Relaxed structures from a DFT study of these cases:
- Sb in place of one Al atom in the top plane of the Al/Ni-terminated NiAl(110) surface
- Sb in place of one Al atom 2.1 Å below the Al/Ni-terminated NiAl(110) surface
- Sb in place of one Al atom 4.2 Å below the Al/Ni-terminated NiAl(110) surface

They can include metastable forms, forms that only their symmetry keeps from distorting, and reference structures, such as a clean host or a free molecule. Many lattices were held, and may come from another functional. Learned potentials proposed many of the starting structures, and made any amorphous part.

A slab (35 Al, 36 Ni and 1 Sb atoms), relaxed in rev-vdW-DF2 with the first 24 atoms held:
72
Lattice="8.6358 0 0 -2.8786 8.1419 0 0 0 23.7" pbc="T T F"
Ni 0 0 5.5
Al 6.237 0.678 5.5
Ni 3.838 1.357 5.5
Al 1.439 2.035 5.5
Ni -0.96 2.714 5.5
Al 5.277 3.392 5.5
Ni 2.879 4.071 5.5
Al 0.48 4.75 5.5
Ni -1.919 5.428 5.5
Al 4.318 6.106 5.5
Ni 1.919 6.785 5.5
Al -0.48 7.463 5.5
Al 4.318 0 7.535
Ni 1.919 0.678 7.535
Al -0.48 1.357 7.535
Ni 5.757 2.035 7.535
Al 3.358 2.714 7.535
Ni 0.959 3.392 7.535
Al -1.439 4.071 7.535
Ni 4.798 4.75 7.535
Al 2.399 5.428 7.535
Ni 0 6.106 7.535
Al -2.399 6.785 7.535
Ni 3.838 7.463 7.535
Ni 0.006 0 9.561
Al 6.239 0.676 9.568
Ni 3.838 1.357 9.562
Al 1.438 2.038 9.568
Ni 7.671 2.714 9.562
Al 5.275 3.393 9.568
Ni 2.877 4.072 9.566
Al 0.48 4.749 9.567
Ni -1.919 5.428 9.562
Al 4.318 6.107 9.567
Ni 1.922 6.784 9.566
Al -0.477 7.462 9.567
Ni 1.93 0.683 11.592
Al -0.479 1.357 11.595
Ni 5.748 2.031 11.592
Al 3.355 2.729 11.606
Ni 0.958 3.396 11.607
Al 7.192 4.066 11.597
Ni 4.797 4.755 11.603
Al 2.399 5.428 11.607
Ni 0.002 6.101 11.603
Al -2.393 6.79 11.597
Ni 3.841 7.46 11.607
Al 1.444 8.127 11.606
Ni -0.002 0.005 13.62
Al 6.235 0.681 13.628
Ni 3.839 1.357 13.587
Al 1.444 2.033 13.628
Ni -0.954 2.709 13.62
Al 5.277 3.388 13.628
Al 0.468 4.744 13.629
Ni -1.918 5.428 13.621
Al 4.333 6.112 13.629
Al -0.476 7.468 13.628
Ni 2.868 4.105 13.669
Ni 1.933 6.751 13.67
Ni 1.915 0.684 15.56
Ni 5.765 2.031 15.56
Ni 0.95 3.369 15.567
Ni 4.817 4.746 15.564
Ni -0.014 6.11 15.564
Ni 3.852 7.488 15.567
Al 4.297 0.054 15.727
Al 3.383 2.66 15.727
Al 7.177 4.058 15.735
Al -2.375 6.798 15.734
Al -0.478 1.357 15.765
Sb 2.402 5.428 16.23

A slab (35 Al, 36 Ni and 1 Sb atoms), relaxed in rev-vdW-DF2 with the first 24 atoms held:
72
Lattice="8.6358 0 0 -2.8786 8.1419 0 0 0 23.7" pbc="T T F"
Ni 0 0 5.5
Al 6.237 0.678 5.5
Ni 3.838 1.357 5.5
Al 1.439 2.035 5.5
Ni -0.96 2.714 5.5
Al 5.277 3.392 5.5
Ni 2.879 4.071 5.5
Al 0.48 4.75 5.5
Ni -1.919 5.428 5.5
Al 4.318 6.106 5.5
Ni 1.919 6.785 5.5
Al -0.48 7.463 5.5
Al 4.318 0 7.535
Ni 1.919 0.678 7.535
Al -0.48 1.357 7.535
Ni 5.757 2.035 7.535
Al 3.358 2.714 7.535
Ni 0.959 3.392 7.535
Al -1.439 4.071 7.535
Ni 4.798 4.75 7.535
Al 2.399 5.428 7.535
Ni 0 6.106 7.535
Al -2.399 6.785 7.535
Ni 3.838 7.463 7.535
Ni 0.005 0.002 9.563
Al 6.239 0.672 9.56
Ni 3.838 1.353 9.563
Al 1.436 2.036 9.571
Ni -0.959 2.71 9.561
Al 5.277 3.392 9.573
Ni 2.877 4.074 9.561
Al 0.482 4.749 9.571
Ni -1.919 5.432 9.563
Al 4.315 6.112 9.56
Ni 1.914 6.783 9.562
Al -0.48 7.463 9.574
Ni 1.925 0.679 11.616
Al -0.469 1.351 11.605
Ni 5.772 1.99 11.575
Al 3.331 2.706 11.578
Ni 0.959 3.392 11.625
Al -1.412 4.079 11.578
Ni 4.782 4.794 11.575
Al 2.387 5.434 11.605
Ni -0.006 6.106 11.615
Al -2.398 6.796 11.605
Ni 3.838 7.463 11.603
Al 1.438 8.13 11.605
Ni 0.016 0.01 13.645
Ni 3.832 1.289 13.645
Ni -0.902 2.663 13.644
Ni 2.821 4.121 13.644
Ni -1.913 5.496 13.645
Ni 1.903 6.774 13.645
Al 6.258 0.618 13.67
Al 1.467 2.037 13.668
Sb 5.277 3.392 13.71
Al 0.451 4.747 13.668
Al 4.296 6.166 13.67
Al -0.48 7.463 13.666
Ni 1.928 0.681 15.608
Ni 0.96 3.393 15.603
Ni -0.009 6.103 15.607
Ni 3.838 7.463 15.638
Ni 5.792 1.934 15.675
Ni 4.763 4.851 15.675
Al -0.451 1.35 15.821
Al 2.372 5.435 15.821
Al -2.383 6.809 15.827
Al 1.424 8.117 15.827
Al 3.324 2.707 15.91
Al -1.405 4.077 15.909

A slab (35 Al, 36 Ni and 1 Sb atoms), relaxed in rev-vdW-DF2 with the first 24 atoms held:
72
Lattice="8.6358 0 0 -2.8786 8.1419 0 0 0 23.7" pbc="T T F"
Ni 0 0 5.5
Al 6.237 0.678 5.5
Ni 3.838 1.357 5.5
Al 1.439 2.035 5.5
Ni -0.96 2.714 5.5
Al 5.277 3.392 5.5
Ni 2.879 4.071 5.5
Al 0.48 4.75 5.5
Ni -1.919 5.428 5.5
Al 4.318 6.106 5.5
Ni 1.919 6.785 5.5
Al -0.48 7.463 5.5
Al 4.318 0 7.535
Ni 1.919 0.678 7.535
Al -0.48 1.357 7.535
Ni 5.757 2.035 7.535
Al 3.358 2.714 7.535
Ni 0.959 3.392 7.535
Al -1.439 4.071 7.535
Ni 4.798 4.75 7.535
Al 2.399 5.428 7.535
Ni 0 6.106 7.535
Al -2.399 6.785 7.535
Ni 3.838 7.463 7.535
Ni 3.857 1.32 9.527
Al 1.401 2.02 9.545
Al 5.315 3.408 9.545
Ni 2.86 4.108 9.527
Al 6.248 0.671 9.58
Ni -0.96 2.714 9.582
Al 0.468 4.757 9.58
Ni -1.92 5.437 9.571
Al 4.317 6.114 9.58
Ni 1.919 6.785 9.566
Al -0.479 7.456 9.58
Ni 5.759 8.133 9.571
Ni 1.897 0.614 11.644
Al -0.463 1.35 11.627
Ni 5.824 2.002 11.638
Sb 3.358 2.714 11.636
Ni 0.892 3.426 11.639
Al 7.179 4.078 11.627
Ni 4.819 4.815 11.644
Al 2.376 5.482 11.631
Ni -0.012 6.103 11.64
Al -2.399 6.785 11.626
Ni 3.849 7.467 11.64
Al 1.461 8.088 11.631
Al 6.25 0.673 13.692
Ni 3.856 1.308 13.723
Al 1.399 2.021 13.736
Ni -0.96 2.714 13.658
Al 5.316 3.407 13.736
Ni 2.859 4.12 13.724
Al 0.466 4.756 13.692
Ni 6.712 5.435 13.666
Al 4.319 6.117 13.696
Ni 1.919 6.785 13.678
Al -0.482 7.452 13.696
Ni -2.875 8.135 13.666
Ni 1.923 0.667 15.634
Ni 5.763 2.022 15.629
Ni 0.953 3.406 15.629
Ni 4.792 4.761 15.634
Ni -0.005 6.103 15.626
Ni 3.841 7.467 15.626
Al -0.48 1.356 15.834
Al 3.358 2.714 15.83
Al 7.195 4.072 15.834
Al 2.393 5.438 15.846
Al -2.4 6.785 15.829
Al 1.443 8.133 15.845
